Relaxed structures from a DFT study of an adatom of Cl on free-standing monolayer GaS

They can include metastable forms and reference structures, such as a clean host or a free molecule. Learned potentials proposed many of the starting structures, and made any amorphous part.

A slab (ClGa72S72, net moment 1 μB), relaxed in rev-vdW-DF2:
145
Lattice="21.6599 0 0 -10.83 18.7581 0 0 0 21" pbc="T T F"
S 0 2.1 6.822
S 3.61 2.084 6.794
S 7.22 2.086 6.786
S 10.83 2.085 6.783
S 14.441 2.086 6.786
S 18.051 2.084 6.794
S -1.807 5.21 6.798
S 1.808 5.21 6.797
S 5.417 5.209 6.786
S 9.026 5.211 6.781
S 12.635 5.211 6.781
S 16.244 5.209 6.786
S -3.61 8.339 6.78
S 0 8.336 6.786
S 3.61 8.339 6.78
S 7.22 8.337 6.783
S 10.83 8.336 6.781
S 14.44 8.337 6.783
S -5.413 11.463 6.781
S -1.805 11.464 6.785
S 1.805 11.464 6.785
S 5.414 11.463 6.78
S 9.027 11.463 6.786
S 12.633 11.463 6.786
S -7.222 14.588 6.798
S -3.611 14.591 6.786
S 0 14.59 6.785
S 3.612 14.591 6.785
S 7.222 14.588 6.797
S 10.83 14.59 6.794
S -9.011 17.708 6.822
S -5.414 17.718 6.798
S -1.803 17.715 6.78
S 1.804 17.715 6.78
S 5.415 17.719 6.797
S 9.012 17.708 6.822
Ga 0 0 7.943
Ga 3.62 0.005 7.893
Ga 7.229 0.002 7.878
Ga 10.83 0 7.874
Ga 14.432 0.002 7.878
Ga 18.041 0.005 7.893
Ga 1.814 3.132 7.893
Ga 5.418 3.128 7.881
Ga 9.027 3.129 7.875
Ga 12.634 3.128 7.875
Ga 16.243 3.128 7.882
Ga 19.846 3.132 7.893
Ga -3.616 6.259 7.878
Ga 0 6.256 7.885
Ga 3.616 6.259 7.878
Ga 7.223 6.253 7.875
Ga 10.83 6.253 7.874
Ga 14.438 6.253 7.875
Ga -5.414 9.38 7.874
Ga -1.805 9.379 7.876
Ga 1.806 9.379 7.876
Ga 5.415 9.38 7.874
Ga 9.026 9.377 7.875
Ga 12.634 9.377 7.875
Ga -7.217 12.497 7.878
Ga -3.61 12.505 7.876
Ga 0 12.506 7.876
Ga 3.611 12.505 7.876
Ga 7.218 12.498 7.878
Ga 10.83 12.503 7.881
Ga -5.412 15.631 7.885
Ga -1.805 15.632 7.876
Ga 1.805 15.633 7.876
Ga 5.413 15.631 7.885
Ga 9.025 15.621 7.893
Ga 12.636 15.622 7.893
Ga 3.621 0.032 10.349
Ga 7.231 0.001 10.336
Ga 10.83 -0.001 10.334
Ga 14.43 0.001 10.336
Ga 18.04 0.032 10.349
Ga 1.838 3.121 10.349
Ga 5.426 3.133 10.344
Ga 9.028 3.129 10.335
Ga 12.632 3.129 10.335
Ga 16.234 3.133 10.344
Ga 19.823 3.121 10.349
Ga -3.615 6.262 10.336
Ga 0 6.253 10.343
Ga 3.616 6.262 10.336
Ga 7.224 6.255 10.335
Ga 10.83 6.253 10.334
Ga 14.437 6.255 10.335
Ga -5.414 9.38 10.334
Ga -1.805 9.379 10.337
Ga 1.805 9.379 10.337
Ga 5.414 9.38 10.334
Ga 9.026 9.375 10.335
Ga 12.635 9.375 10.335
Ga -7.215 12.496 10.336
Ga -3.61 12.506 10.337
Ga 0 12.506 10.335
Ga 3.61 12.506 10.337
Ga 7.215 12.496 10.336
Ga 10.83 12.493 10.344
Ga -5.415 15.632 10.343
Ga -1.805 15.632 10.337
Ga 1.805 15.632 10.337
Ga 5.416 15.632 10.343
Ga 9.048 15.607 10.349
Ga 12.613 15.606 10.349
S 7.228 2.086 11.43
S 10.83 2.084 11.426
S 14.433 2.086 11.43
S -1.817 5.221 11.425
S 1.817 5.221 11.425
S 5.42 5.217 11.43
S 9.027 5.212 11.427
S 12.633 5.212 11.427
S 16.24 5.217 11.43
S -3.612 8.342 11.429
S 0 8.339 11.43
S 3.612 8.342 11.429
S 7.22 8.337 11.426
S 10.83 8.335 11.427
S 14.441 8.337 11.426
S -5.411 11.459 11.43
S -1.804 11.464 11.427
S 1.805 11.464 11.427
S 5.412 11.459 11.429
S 9.022 11.456 11.43
S 12.638 11.456 11.43
S -7.217 14.574 11.425
S -3.608 14.589 11.43
S 0 14.589 11.427
S 3.609 14.589 11.429
S 7.218 14.575 11.425
S -5.4 17.722 11.425
S -1.799 17.716 11.43
S 1.8 17.716 11.429
S 5.401 17.722 11.425
S 3.626 2.094 11.461
S 18.034 2.094 11.462
S 0 2.257 11.529
S 10.83 14.57 11.462
S -8.875 17.63 11.53
S 8.876 17.63 11.53
Ga 0 0 12.043
Cl 0.003 0.003 14.22

A slab (ClGa72S72, charge -1), relaxed in rev-vdW-DF2:
145
Lattice="21.6599 0 0 -10.83 18.7581 0 0 0 21" pbc="T T F"
S 0 2.052 6.777
S 3.599 2.078 6.807
S 7.215 2.087 6.789
S 10.83 2.085 6.791
S 14.445 2.087 6.79
S 18.061 2.078 6.809
S -1.808 5.21 6.8
S 1.808 5.211 6.8
S 5.414 5.206 6.79
S 9.025 5.211 6.789
S 12.635 5.211 6.789
S 16.246 5.206 6.79
S -3.61 8.338 6.784
S 0 8.34 6.783
S 3.61 8.338 6.784
S 7.22 8.337 6.791
S 10.83 8.337 6.789
S 14.44 8.337 6.79
S -5.414 11.462 6.783
S -1.805 11.464 6.787
S 1.805 11.464 6.788
S 5.413 11.462 6.784
S 9.029 11.466 6.789
S 12.631 11.466 6.789
S -7.222 14.587 6.799
S -3.607 14.588 6.782
S 0 14.59 6.787
S 3.607 14.589 6.784
S 7.222 14.586 6.8
S 10.83 14.602 6.807
S -9.053 17.732 6.775
S -5.413 17.72 6.8
S -1.803 17.716 6.783
S 1.804 17.716 6.784
S 5.413 17.72 6.801
S 9.053 17.732 6.776
Ga 7.216 0 7.878
Ga 14.444 -0.001 7.879
Ga -1.739 3.089 7.856
Ga 1.739 3.089 7.856
Ga 5.395 3.116 7.882
Ga 9.019 3.124 7.879
Ga 12.641 3.124 7.88
Ga 16.265 3.115 7.883
Ga 0 6.249 7.877
Ga 7.214 6.249 7.879
Ga 14.446 6.249 7.879
Ga -3.606 6.25 7.879
Ga 3.606 6.25 7.879
Ga 10.83 6.253 7.88
Ga -5.411 9.381 7.877
Ga -1.804 9.377 7.877
Ga 1.804 9.377 7.877
Ga 5.411 9.381 7.877
Ga 9.025 9.386 7.879
Ga 12.635 9.385 7.879
Ga -7.221 12.509 7.877
Ga -3.612 12.508 7.876
Ga 0 12.506 7.877
Ga 3.612 12.508 7.877
Ga 7.22 12.509 7.879
Ga 10.83 12.528 7.882
Ga -5.418 15.634 7.876
Ga -1.808 15.633 7.876
Ga 1.808 15.633 7.877
Ga 5.418 15.634 7.877
Ga -9.025 15.707 7.854
Ga 9.025 15.707 7.855
Ga -7.285 18.721 7.855
Ga 7.285 18.72 7.856
Ga 0 18.754 7.877
Ga 0 -0.001 8.416
Ga 3.579 0.011 10.322
Ga 7.221 -0.001 10.333
Ga 14.44 -0.001 10.334
Ga 18.082 0.011 10.324
Ga 1.798 3.094 10.324
Ga 5.409 3.123 10.341
Ga 9.021 3.124 10.338
Ga 12.639 3.124 10.339
Ga 16.251 3.123 10.342
Ga 19.862 3.094 10.324
Ga 0 6.247 10.335
Ga -3.608 6.254 10.334
Ga 3.608 6.254 10.334
Ga 7.216 6.251 10.339
Ga 10.83 6.253 10.338
Ga 14.444 6.251 10.339
Ga -5.411 9.382 10.336
Ga -1.803 9.377 10.337
Ga 1.803 9.377 10.337
Ga 5.411 9.382 10.337
Ga 9.025 9.384 10.339
Ga 12.635 9.384 10.338
Ga -7.218 12.506 10.333
Ga -3.612 12.509 10.337
Ga 0 12.506 10.336
Ga 3.612 12.509 10.338
Ga 7.218 12.506 10.334
Ga 10.83 12.513 10.341
Ga -5.419 15.635 10.333
Ga -1.808 15.632 10.337
Ga 1.808 15.632 10.338
Ga 5.42 15.635 10.335
Ga 9.05 15.653 10.323
Ga 12.61 15.653 10.322
Ga 0 18.754 10.337
S 3.61 2.084 11.439
S 7.221 2.084 11.431
S 10.83 2.083 11.426
S 14.439 2.084 11.432
S 18.05 2.084 11.44
S -1.813 5.212 11.412
S 1.813 5.212 11.412
S 5.415 5.212 11.432
S 9.025 5.211 11.429
S 12.635 5.211 11.429
S 16.245 5.212 11.432
S -3.61 8.34 11.43
S 0 8.338 11.43
S 3.61 8.34 11.43
S 7.219 8.338 11.426
S 10.83 8.337 11.429
S 14.441 8.338 11.426
S -5.412 11.462 11.429
S -1.805 11.464 11.426
S 1.804 11.464 11.426
S 5.412 11.462 11.43
S 9.024 11.463 11.432
S 12.636 11.463 11.431
S -7.223 14.581 11.41
S -3.609 14.589 11.429
S 0 14.59 11.426
S 3.609 14.59 11.43
S 7.223 14.581 11.411
S 10.83 14.59 11.439
S -5.409 17.723 11.41
S -1.802 17.715 11.429
S 1.802 17.715 11.43
S 5.41 17.723 11.412
S 0 2.284 11.616
S -8.85 17.615 11.614
S 8.851 17.615 11.615
Ga 0 0 12.017
Cl -10.827 18.753 14.225
